Relaxed structures from a DFT study of these cases:
- an O vacancy with added NH near the interface of amorphous Al2O3 on amorphous InGaZnO4
- an O vacancy near the interface of amorphous Al2O3 on amorphous InGaZnO4

They can include metastable forms and reference structures, such as a clean host or a free molecule. Learned potentials proposed many of the starting structures, and made any amorphous part.

A periodic cell (Al52Ga20HIn20NO157Zn20, charge +1, net moment 1 μB), relaxed in r2SCAN:
271
Lattice="11 0 0 0 11 0 0 0 25.6374" pbc="T T T"
O 7.56 9.482 0.228
O 0.271 9.917 0.235
Ga 8.293 3.75 0.313
In 2.561 3.953 0.505
Zn 6.957 0.259 0.705
Zn 3.542 0.554 0.699
O 5.691 7.184 0.664
In 9.403 9.1 1.04
Ga 5.681 5.297 1.071
O 8.959 5.329 1.092
In 3.566 7.514 1.091
O 5.826 3.234 1.171
In 10.939 6.145 1.182
O 1.382 7.727 1.155
O 3.828 5.385 1.335
O 9.084 2.662 1.605
Zn 10.988 2.899 1.645
O 3.326 9.836 1.623
O 0.401 0.971 1.74
O 3.077 2.21 1.666
Zn 1.45 9.664 1.839
O 0.923 4.48 2.19
O 5.811 0.301 2.373
O 8.761 10.631 2.429
O 9.629 7.561 2.522
Ga 5.763 2.136 2.571
O 6.379 5.562 2.854
Zn 8.429 5.835 2.937
Ga 10.334 0.321 3.071
O 4.278 7.714 3.09
Ga 2.825 2.041 3.46
Zn 8.844 2.903 3.496
O 0.373 9.753 3.488
In 4.234 9.903 3.515
O 1.019 6.72 3.718
O 7.137 2.14 3.811
O 4.577 2.713 3.897
Zn 4.953 4.725 3.946
Ga 1.307 4.883 3.988
Ga 10.717 8.003 3.953
In 7.338 10.947 4.095
O 2.893 0.401 4.24
O 9.38 4.572 4.236
Zn 2.843 7.129 4.25
In 6.014 7.342 4.26
O 1.605 3.027 4.363
O 10.086 1.488 4.472
O 5.991 9.411 4.488
O 3.183 5.208 4.58
O 7.925 6.913 4.923
Zn 1.544 10.206 5.046
O 2.905 8.852 5.092
O 8.742 10.083 5.414
Ga 5.744 2.482 5.474
O 6.168 4.296 5.509
Zn 0.139 2.957 5.66
O 10.641 8.172 5.753
O 6.624 0.956 5.928
O 0.849 4.935 5.939
In 8.289 5.026 5.918
O 5.048 6.853 6.098
In 9.743 0.548 6.439
In 2.801 4.116 6.42
In 8.636 8.252 6.493
O 4.181 2.417 6.588
Zn 0.28 6.589 6.726
O 0.778 10.774 6.743
In 3.861 8.34 6.872
Zn 2.788 0.973 7.015
O 9.772 2.621 7.037
O 1.539 2.539 7.162
O 4.124 10.451 7.245
Zn 5.672 5.41 7.313
O 9.379 6.359 7.333
O 1.717 7.745 7.596
In 6.36 10.86 7.618
O 7.465 4.448 7.744
O 7.036 8.845 7.691
Ga 0.802 9.349 7.936
O 8.45 0.436 8.129
O 4.025 4.564 8.094
In 8.106 2.58 8.457
Ga 4.432 2.728 8.537
O 6.109 1.933 8.624
O 10.143 9.124 8.749
In 0.26 3.041 8.759
Zn 8.529 5.597 8.975
O 4.192 8.357 8.955
O 3.337 1.207 9.091
O 6.004 6.106 9.214
Ga 3.888 10.263 9.163
O 1.98 9.813 9.365
Zn 2.297 7.666 9.538
In 6.314 8.172 9.514
O 9.454 3.873 9.59
O 10.959 1.19 9.674
O 5.708 10.452 9.688
O 1.713 3.904 9.967
In 9.387 10.914 9.962
Zn 1.69 0.577 10.113
Ga 4.685 5.276 10.189
O 8.388 7.102 10.232
O 0.542 6.976 10.344
Ga 10.034 7.961 10.267
O 4.576 3.4 10.377
Zn 6.128 1.274 10.502
O 8.105 1.52 10.585
O 3.233 6.427 10.691
Ga 2.92 3.028 11.152
O 9.803 9.435 11.449
In 1.315 5.39 11.469
In 9.152 2.986 11.566
O 6.015 8.373 11.594
O 2.292 1.411 11.725
Zn 7.314 6.337 11.816
O 3.555 9.373 11.809
O 5.393 5.828 11.935
Ga 4.357 7.496 11.881
O 5.426 1.023 12.24
O 0.005 3.447 12.184
O 8.104 4.614 12.343
Zn 5.365 10.108 12.318
O 2.787 4.237 12.512
H 8.508 8.29 12.63
O 10.263 0.829 12.862
Ga 1.028 1.458 13.024
Ga 10.656 9.925 13.103
O 8.135 7.599 13.204
O 0.761 8.373 13.339
Ga 2.527 9.11 13.3
Zn 4.281 4.962 13.421
O 0.563 5.661 13.436
O 3.483 7.349 13.486
Ga 5.949 1.924 13.693
O 7.851 2.293 13.848
O 5.732 3.729 13.846
O 1.426 10.736 13.848
Al 0.096 4.031 13.854
Al 7.478 4.101 13.886
O 6.327 10.084 14.163
O 1.039 2.64 14.368
Ga 7.107 8.458 14.449
Al 0.663 7.022 14.486
O 9.475 9.897 14.521
In 9.258 1.037 14.862
N 9.632 4.183 14.964
O 7.37 5.502 15.018
O 3.134 9.245 15.096
Al 3.688 7.491 15.332
O 5.304 1.411 15.379
O 4.137 5.66 15.377
O 5.718 7.558 15.397
O 10.165 7.175 15.457
O 1.967 6.735 15.6
Al 9.026 5.821 15.661
Al 1.91 10.39 15.666
Al 6.146 10.892 15.75
O 3.047 3.391 15.889
Al 9.781 8.879 15.947
Al 5.807 5.722 15.964
Al 1.373 2.524 16.129
Al 2.476 5.061 16.114
O 8.037 8.435 16.146
O 7.789 0.32 16.256
O 2.183 0.973 16.282
O 0.665 4.271 16.328
O 0.413 9.586 16.342
O 10.496 1.851 16.409
Al 4.578 2.732 16.429
Al 9.769 3.478 16.797
O 5.747 4.059 16.779
O 5.511 9.711 16.88
Al 6.527 8.165 17.064
O 8.05 2.778 17.301
O 8.887 5.108 17.282
O 3.882 7.649 17.306
O 6.581 6.35 17.506
Al 7.25 4.308 17.692
O 2.667 10.126 17.658
Al 7.881 1.121 17.835
O 4.269 1.872 17.925
O 2.533 5.223 17.879
Al 4.134 9.286 17.877
O 1.504 2.524 18.097
Al 0.907 9.541 18.084
Al 2.599 1.004 18.151
Al 2.713 6.87 18.401
O 10.284 3.443 18.58
Al 1.127 4.299 18.591
O 1.336 7.921 18.576
O 10.146 9.05 18.597
O 6.466 0.504 18.68
O 9.322 0.779 18.79
Al 10.886 1.754 18.788
O 6.831 8.488 18.786
O 0.847 0.161 18.861
O 0.08 5.716 18.886
Al 7.211 6.747 19.231
Al 9.439 5.012 19.28
Al 10.667 7.399 19.317
O 7.457 4.69 19.406
O 8.934 6.789 19.449
Al 5.083 1.471 19.493
O 4.549 9.299 19.643
Al 9.455 10.261 19.7
Al 6.374 9.944 19.839
O 3.316 0.825 19.889
O 3.447 6.73 19.993
O 1.856 4.231 20.331
O 5.934 6.36 20.404
O 0.454 1.866 20.523
O 5.952 2.763 20.471
O 7.975 10.206 20.571
Al 0.978 0.141 20.765
Al 6.128 4.586 20.825
Al 4.84 7.735 20.791
O 5.535 0.316 20.906
O 2.062 9.709 20.866
O 9.785 4.656 20.995
O 0.118 7.429 21.032
Al 3.751 10.422 20.986
Al 2.935 5.443 21.078
O 10.439 10.328 21.115
Al 1.31 2.998 21.492
O 6.201 8.76 21.482
O 4.36 4.542 21.65
Al 6.576 1.626 21.838
Al 1.661 8.138 21.805
Al 0.067 5.747 21.863
O 3.617 8.253 22.037
O 1.843 6.26 22.196
Al 7.578 9.603 22.184
O 8.242 2.317 22.262
O 7.171 4.831 22.326
Al 8.843 4.162 22.415
O 2.693 2.421 22.499
O 1.003 0.408 22.575
O 0.489 3.982 22.669
O 3.859 10.911 22.793
Al 4.128 3.346 22.935
Al 10.598 10.211 22.907
O 6.969 0.09 23.043
O 9.051 9.062 23.026
O 5.596 2.379 23.146
O 9.788 5.915 23.13
Al 2.465 0.835 23.333
O 0.753 8.818 23.296
O 5.014 6.426 23.607
Al 6.57 5.753 23.722
Al 4.141 7.899 23.662
Al 9.277 7.442 23.787
Al 5.335 10.819 23.782
Al 8.688 1.704 23.884
O 9.986 0.523 24.204
O 9.31 3.523 24.204
O 7.572 7.157 24.206
Al 0.091 3.949 24.348
O 5.354 9.112 24.272
O 4.044 3.469 24.698
O 2.824 8.046 24.789
O 2.144 0.546 24.996
Al 5.702 2.638 25.032
Al 1.038 8.383 25.032
O 6.689 4.604 25.104
O 7.494 1.952 25.197
O 0.986 5.164 25.232
Al 6.555 8.216 25.218
O 5.191 0.808 25.262
O 10.26 7.658 25.252
O 0.581 2.587 25.354
Al 0.433 0.754 25.508

A periodic cell (Al52Ga20HIn20NO157Zn20), relaxed in r2SCAN:
271
Lattice="11 0 0 0 11 0 0 0 25.6374" pbc="T T T"
O 7.577 9.475 0.224
O 0.288 9.909 0.228
Ga 8.303 3.748 0.307
In 2.572 3.947 0.485
Zn 6.952 0.25 0.679
Zn 3.561 0.543 0.689
O 5.71 7.178 0.66
In 9.417 9.085 1.048
Ga 5.693 5.293 1.076
O 8.963 5.326 1.093
In 3.581 7.507 1.083
O 1.391 7.713 1.139
O 5.842 3.226 1.171
In 10.946 6.138 1.177
O 3.838 5.38 1.314
O 3.081 2.209 1.642
O 9.09 2.662 1.604
Zn 10.994 2.889 1.634
O 3.349 9.807 1.59
O 0.41 0.964 1.732
Zn 1.47 9.643 1.834
O 0.928 4.469 2.184
O 5.822 0.285 2.346
O 9.639 7.541 2.537
O 8.794 10.6 2.451
Ga 5.801 2.117 2.571
O 6.393 5.551 2.865
Zn 8.443 5.811 2.952
Ga 10.366 0.302 3.077
O 4.297 7.694 3.09
Ga 2.84 2.032 3.437
Zn 8.858 2.881 3.504
O 0.398 9.728 3.488
In 4.275 9.878 3.484
O 1.048 6.718 3.709
O 7.168 2.087 3.811
O 4.595 2.683 3.887
Zn 4.983 4.695 3.973
Ga 1.335 4.875 3.973
Ga 10.731 7.984 3.972
O 2.905 0.362 4.142
In 7.375 10.92 4.119
O 9.353 4.556 4.256
Zn 2.869 7.122 4.272
In 6.032 7.319 4.289
O 1.631 3.01 4.369
O 10.108 1.47 4.473
O 6.027 9.384 4.457
O 3.202 5.192 4.566
O 7.926 6.896 5.003
Zn 1.6 10.2 5.023
O 2.954 8.842 5.118
Ga 5.704 2.426 5.502
O 6.171 4.23 5.523
O 8.761 10.065 5.47
Zn 0.114 2.966 5.662
O 10.649 8.134 5.773
O 6.573 0.891 5.925
O 0.844 4.917 5.899
In 8.273 4.987 5.962
O 5.054 6.835 6.123
In 2.782 4.058 6.389
In 9.761 0.558 6.467
O 4.13 2.336 6.585
In 8.657 8.243 6.589
Zn 0.279 6.542 6.735
O 0.819 10.763 6.712
In 3.873 8.307 6.925
O 9.697 2.642 7.002
Zn 2.717 0.947 7.097
O 1.475 2.533 7.174
O 4.127 10.415 7.293
Zn 5.643 5.409 7.372
O 9.397 6.307 7.387
O 1.739 7.695 7.594
In 6.342 10.828 7.655
O 7.408 4.446 7.792
O 7.026 8.819 7.793
Ga 0.802 9.303 7.87
O 3.999 4.522 8.023
O 8.424 0.42 8.122
In 8.072 2.56 8.491
Ga 4.407 2.727 8.543
O 6.068 1.879 8.63
O 10.104 9.059 8.599
In 0.244 3.057 8.813
Zn 8.52 5.523 9.022
O 4.181 8.346 9.036
O 3.314 1.185 9.122
Ga 3.862 10.245 9.197
O 5.92 6.127 9.273
O 1.94 9.778 9.326
O 10.937 1.118 9.53
O 9.419 3.808 9.615
Zn 2.26 7.641 9.562
In 6.287 8.164 9.654
O 5.681 10.401 9.797
O 1.757 3.896 9.944
In 9.346 10.919 9.959
Zn 1.626 0.514 10.127
Ga 9.985 7.905 10.105
O 8.316 7.082 10.21
Ga 4.697 5.283 10.342
O 0.497 6.943 10.343
O 4.566 3.415 10.367
Zn 6.102 1.272 10.546
O 8.058 1.491 10.576
O 3.201 6.427 10.743
Ga 2.899 2.98 11.158
O 9.781 9.373 11.281
In 1.291 5.364 11.525
O 2.19 1.385 11.707
In 9.167 2.856 11.694
O 3.358 9.36 11.839
Zn 7.503 6.284 11.937
O 5.88 8.5 11.947
O 10.992 3.698 12.046
O 5.423 5.938 12.016
Ga 4.217 7.518 11.975
O 5.222 1.223 12.234
O 8.045 4.514 12.323
Zn 4.979 10.333 12.387
O 2.87 4.232 12.479
O 10.151 1.155 12.791
Ga 0.981 1.255 13.078
Ga 9.79 8.893 13.067
O 8.278 7.743 13.171
Ga 2.268 9.095 13.337
Zn 4.341 4.899 13.44
O 0.532 8.232 13.426
O 3.259 7.341 13.509
O 0.684 5.563 13.621
Ga 5.933 2.034 13.687
O 7.791 2.195 13.777
Al 0.102 3.932 13.784
Ga 6.679 8.438 13.76
O 1.498 10.727 13.935
O 5.857 3.837 14.011
Al 7.722 4.084 14.019
O 6.241 10.196 14.057
O 1.102 2.603 14.301
O 9.483 9.907 14.544
Al 0.636 6.927 14.655
In 9.285 1.023 14.768
N 9.515 4.008 14.766
H 9.626 5.023 14.79
O 7.434 5.619 15.019
O 3.098 9.224 15.108
O 5.723 7.64 15.225
Al 3.647 7.51 15.329
O 5.325 1.457 15.377
O 4.136 5.703 15.354
O 10.155 7.181 15.589
Al 1.936 10.423 15.683
Al 6.176 10.931 15.665
Al 5.83 5.699 15.843
O 1.97 6.762 15.754
O 3.088 3.404 15.858
Al 9.826 8.95 16.005
Al 1.403 2.527 16.09
Al 2.493 5.054 16.136
Al 8.551 6.508 16.146
O 7.827 0.265 16.218
O 2.238 0.998 16.307
O 10.526 1.881 16.329
Al 4.607 2.758 16.428
O 0.741 4.258 16.423
O 8.183 8.292 16.367
O 0.44 9.648 16.387
Al 9.853 3.568 16.652
O 5.753 4.111 16.795
O 5.509 9.778 16.805
Al 6.503 8.261 16.937
O 8.073 2.751 17.213
O 8.899 5.112 17.219
O 6.699 6.435 17.338
O 3.977 7.675 17.301
Al 7.295 4.241 17.641
O 2.704 10.154 17.691
Al 7.915 1.108 17.773
O 4.3 1.915 17.934
O 2.623 5.224 17.9
Al 4.179 9.323 17.864
O 1.524 2.518 18.117
Al 0.957 9.567 18.109
Al 2.628 1.04 18.16
Al 2.762 6.889 18.36
O 10.274 3.461 18.515
Al 1.134 4.316 18.475
O 1.382 7.934 18.569
O 10.194 9.07 18.612
O 6.496 0.521 18.658
O 6.748 8.51 18.72
O 9.342 0.789 18.759
Al 10.897 1.788 18.763
O 0.096 5.736 18.838
O 0.859 0.18 18.882
Al 7.204 6.79 19.145
Al 9.456 5.021 19.212
O 7.448 4.718 19.334
O 8.935 6.814 19.339
Al 10.696 7.412 19.279
Al 5.119 1.496 19.48
O 4.553 9.342 19.643
Al 9.487 10.285 19.684
Al 6.387 9.966 19.805
O 3.345 0.864 19.897
O 3.463 6.766 19.977
O 1.84 4.263 20.301
O 5.949 6.386 20.341
O 0.433 1.889 20.524
O 5.985 2.789 20.458
O 7.995 10.177 20.532
Al 0.974 0.17 20.765
Al 6.148 4.615 20.778
Al 4.851 7.76 20.762
O 5.574 0.341 20.893
O 9.774 4.695 20.945
O 2.066 9.735 20.865
Al 2.938 5.459 21.029
O 0.119 7.442 21.004
Al 3.757 10.451 20.969
O 10.436 10.357 21.124
Al 1.313 3.03 21.456
O 6.211 8.768 21.473
O 4.371 4.563 21.615
Al 6.597 1.651 21.822
Al 0.073 5.759 21.818
Al 1.672 8.148 21.782
O 3.629 8.264 22.026
O 1.849 6.269 22.166
Al 7.595 9.61 22.155
O 8.263 2.333 22.251
O 7.184 4.85 22.295
Al 8.866 4.186 22.386
O 2.693 2.451 22.486
O 1.014 0.42 22.579
O 0.463 3.988 22.641
O 3.875 10.936 22.775
Al 4.142 3.369 22.907
Al 10.61 10.218 22.904
O 6.992 0.099 23.026
O 9.058 9.065 23.016
O 5.612 2.401 23.128
O 9.795 5.925 23.097
Al 2.479 0.861 23.321
O 0.759 8.817 23.284
O 5.029 6.429 23.602
Al 4.152 7.901 23.646
Al 6.582 5.75 23.707
Al 9.286 7.445 23.772
Al 5.354 10.822 23.757
Al 8.703 1.714 23.872
O 9.995 0.526 24.202
O 9.316 3.536 24.199
O 7.585 7.15 24.201
Al 0.099 3.946 24.329
O 5.367 9.116 24.263
O 4.056 3.476 24.677
O 2.835 8.038 24.776
O 2.162 0.551 24.985
Al 5.715 2.649 25.017
Al 1.05 8.376 25.019
O 6.694 4.596 25.092
O 5.203 0.813 25.237
O 7.505 1.954 25.184
O 0.992 5.158 25.221
O 10.266 7.653 25.244
Al 6.567 8.212 25.207
O 0.588 2.584 25.34
Al 0.449 0.747 25.499

A periodic cell (Al52Ga20HIn20NO157Zn20), relaxed in r2SCAN:
271
Lattice="11 0 0 0 11 0 0 0 25.6374" pbc="T T T"
O 7.565 9.489 0.219
O 0.269 9.921 0.235
Ga 8.294 3.76 0.312
In 2.558 3.956 0.501
Zn 6.94 0.261 0.679
Zn 3.533 0.551 0.681
O 5.702 7.193 0.672
In 9.404 9.095 1.045
Ga 5.682 5.304 1.081
O 8.962 5.334 1.097
In 3.568 7.519 1.083
O 1.38 7.728 1.139
O 5.822 3.231 1.173
In 10.943 6.146 1.173
O 3.827 5.393 1.315
O 3.069 2.207 1.647
O 9.079 2.665 1.6
Zn 10.983 2.894 1.642
O 3.339 9.821 1.594
O 0.399 0.971 1.737
Zn 1.461 9.658 1.836
O 0.928 4.472 2.179
O 5.824 0.293 2.352
O 8.788 10.612 2.446
O 9.642 7.553 2.525
Ga 5.792 2.124 2.572
O 6.386 5.55 2.864
Zn 8.441 5.828 2.956
Ga 10.361 0.305 3.086
O 4.291 7.7 3.085
Ga 2.839 2.028 3.444
Zn 8.858 2.885 3.502
O 0.399 9.738 3.49
In 4.26 9.882 3.491
O 1.045 6.71 3.7
O 7.159 2.109 3.815
O 4.591 2.689 3.892
Zn 4.983 4.701 3.976
Ga 1.326 4.87 3.977
Ga 10.737 7.988 3.956
In 7.37 10.925 4.108
O 2.899 0.365 4.169
O 9.376 4.557 4.242
Zn 2.868 7.113 4.262
In 6.03 7.326 4.283
O 1.618 3.007 4.355
O 10.102 1.476 4.48
O 6.02 9.391 4.452
O 3.199 5.184 4.566
O 7.938 6.896 4.957
Zn 1.586 10.189 5.046
O 2.942 8.834 5.105
O 8.774 10.068 5.438
Ga 5.728 2.438 5.493
O 6.177 4.247 5.532
Zn 0.142 2.951 5.667
O 10.666 8.142 5.753
O 6.59 0.899 5.915
O 0.86 4.916 5.911
In 8.302 5.003 5.944
O 5.042 6.816 6.1
In 2.807 4.077 6.401
In 9.769 0.541 6.466
O 4.159 2.362 6.584
In 8.681 8.243 6.555
Zn 0.3 6.557 6.732
O 0.815 10.753 6.738
In 3.869 8.304 6.906
O 9.758 2.622 7.035
Zn 2.759 0.933 7.084
O 1.527 2.534 7.175
Zn 5.675 5.385 7.34
O 9.413 6.314 7.342
O 4.122 10.408 7.284
O 1.733 7.701 7.601
In 6.352 10.832 7.633
O 7.024 8.81 7.695
O 7.478 4.439 7.776
Ga 0.804 9.309 7.923
O 8.447 0.417 8.126
O 4.012 4.524 8.072
In 8.113 2.57 8.498
Ga 4.425 2.7 8.543
O 6.104 1.91 8.613
O 10.117 9.05 8.656
In 0.265 3.041 8.784
Zn 8.58 5.559 9.005
O 4.192 8.311 8.991
O 3.341 1.172 9.101
O 5.967 6.086 9.22
Ga 3.888 10.203 9.215
O 1.963 9.765 9.361
In 6.334 8.141 9.547
O 10.989 1.14 9.579
O 9.48 3.848 9.641
Zn 2.257 7.599 9.561
O 5.721 10.42 9.704
O 1.693 3.889 10.028
In 9.393 10.925 9.963
Zn 1.695 0.528 10.12
Ga 4.668 5.268 10.219
O 8.366 7.094 10.201
Ga 10.025 7.937 10.242
O 4.57 3.393 10.374
O 0.501 6.894 10.356
Zn 6.138 1.25 10.503
O 8.107 1.537 10.55
O 3.2 6.39 10.724
Ga 2.935 3.022 11.179
O 9.943 9.458 11.334
In 1.243 5.315 11.569
O 5.994 8.351 11.63
O 2.266 1.411 11.708
In 9.135 2.949 11.673
Zn 7.316 6.311 11.838
O 3.534 9.394 11.752
O 5.379 5.814 11.948
Ga 4.334 7.48 11.882
O 5.367 1.044 12.216
O 0.011 3.408 12.34
O 8.098 4.614 12.349
Zn 5.34 10.114 12.314
O 2.809 4.201 12.572
O 10.19 0.808 12.717
Ga 0.889 1.575 12.879
Ga 10.637 9.926 13.039
O 8.13 7.648 13.136
Ga 2.491 9.136 13.25
O 0.731 8.351 13.322
Zn 4.376 4.865 13.428
O 0.459 5.63 13.495
H 8.949 7.335 13.541
O 3.445 7.413 13.471
Ga 5.997 1.941 13.641
O 7.879 2.178 13.667
O 1.364 10.742 13.752
O 5.87 3.734 13.938
Al 7.688 4.083 13.998
O 6.323 10.087 14.129
Al 0.046 4.024 14.171
O 0.84 2.432 14.436
Ga 7.093 8.457 14.405
Al 0.665 7.022 14.491
O 9.503 9.944 14.498
In 9.299 1.084 14.822
N 9.365 4.061 14.955
O 7.339 5.635 15.001
O 3.105 9.307 15.064
O 5.336 1.421 15.339
O 4.135 5.698 15.326
Al 3.674 7.546 15.305
O 10.094 7.173 15.387
O 5.684 7.622 15.393
Al 1.839 10.443 15.538
O 1.974 6.792 15.602
Al 8.997 5.758 15.657
Al 6.164 10.904 15.709
O 3.111 3.378 15.807
Al 5.802 5.775 15.928
Al 9.767 8.907 15.912
O 0.797 4.325 15.982
Al 2.497 5.068 16.04
Al 1.444 2.558 16.1
O 8.019 8.509 16.117
O 7.796 0.372 16.229
O 2.167 0.962 16.276
O 0.411 9.592 16.309
Al 4.629 2.743 16.383
O 10.44 1.855 16.536
Al 9.61 3.448 16.773
O 5.721 4.119 16.777
O 5.515 9.756 16.871
Al 6.523 8.205 17.044
O 8.851 5.13 17.307
O 3.881 7.681 17.291
O 7.957 2.808 17.385
O 6.562 6.392 17.506
Al 7.189 4.373 17.718
O 2.682 10.158 17.716
Al 7.857 1.127 17.827
O 2.507 5.232 17.826
O 4.286 1.893 17.89
Al 4.141 9.315 17.863
O 1.528 2.582 18.033
Al 0.929 9.572 18.045
Al 2.609 1.021 18.117
Al 2.7 6.882 18.352
O 10.304 3.501 18.511
Al 10.862 1.772 18.647
Al 1.143 4.316 18.617
O 1.333 7.946 18.551
O 10.151 9.082 18.577
O 6.453 0.512 18.684
O 0.83 0.196 18.814
O 9.291 0.804 18.794
O 6.827 8.525 18.776
O 0.093 5.747 18.873
Al 9.441 5.049 19.239
Al 7.206 6.788 19.227
Al 10.672 7.438 19.294
O 7.434 4.749 19.424
O 8.936 6.827 19.429
Al 5.082 1.51 19.47
O 4.548 9.332 19.643
Al 9.448 10.285 19.679
Al 6.368 9.975 19.832
O 3.311 0.886 19.873
O 3.432 6.747 19.959
O 1.863 4.249 20.33
O 0.447 1.91 20.439
O 5.925 6.408 20.41
O 5.944 2.802 20.461
O 7.972 10.217 20.566
Al 0.96 0.189 20.712
Al 6.123 4.63 20.823
Al 4.819 7.774 20.768
O 5.526 0.357 20.901
O 2.061 9.758 20.858
O 9.778 4.685 20.961
O 0.116 7.464 21.015
Al 3.743 10.483 20.953
Al 2.931 5.476 21.067
O 10.438 10.352 21.091
Al 1.29 3.001 21.468
O 6.179 8.797 21.489
O 4.356 4.579 21.651
Al 6.568 1.66 21.824
Al 0.055 5.774 21.834
Al 1.657 8.171 21.787
O 3.595 8.239 22.03
O 1.822 6.273 22.182
Al 7.572 9.624 22.175
O 8.239 2.34 22.252
O 7.171 4.853 22.326
Al 8.85 4.187 22.395
O 0.982 0.474 22.534
O 2.685 2.45 22.488
O 0.454 3.979 22.647
O 3.846 10.928 22.773
Al 4.122 3.372 22.926
Al 10.598 10.243 22.879
O 6.965 0.112 23.035
O 9.05 9.081 23.01
O 5.593 2.408 23.137
O 9.777 5.938 23.101
Al 2.451 0.857 23.309
O 0.758 8.861 23.283
O 5.014 6.437 23.633
Al 6.57 5.764 23.728
Al 4.134 7.906 23.653
Al 9.271 7.462 23.772
Al 5.326 10.829 23.759
Al 8.681 1.72 23.872
O 9.982 0.536 24.191
O 9.303 3.54 24.2
O 7.571 7.171 24.203
Al 0.089 3.943 24.334
O 5.346 9.124 24.267
O 4.039 3.479 24.692
O 2.817 8.052 24.778
O 2.133 0.544 24.971
Al 5.696 2.649 25.027
Al 1.035 8.398 25.02
O 6.689 4.613 25.111
O 5.18 0.817 25.24
O 7.488 1.96 25.187
O 0.981 5.16 25.218
O 10.26 7.666 25.235
Al 6.55 8.226 25.213
O 0.573 2.585 25.346
Al 0.427 0.754 25.504
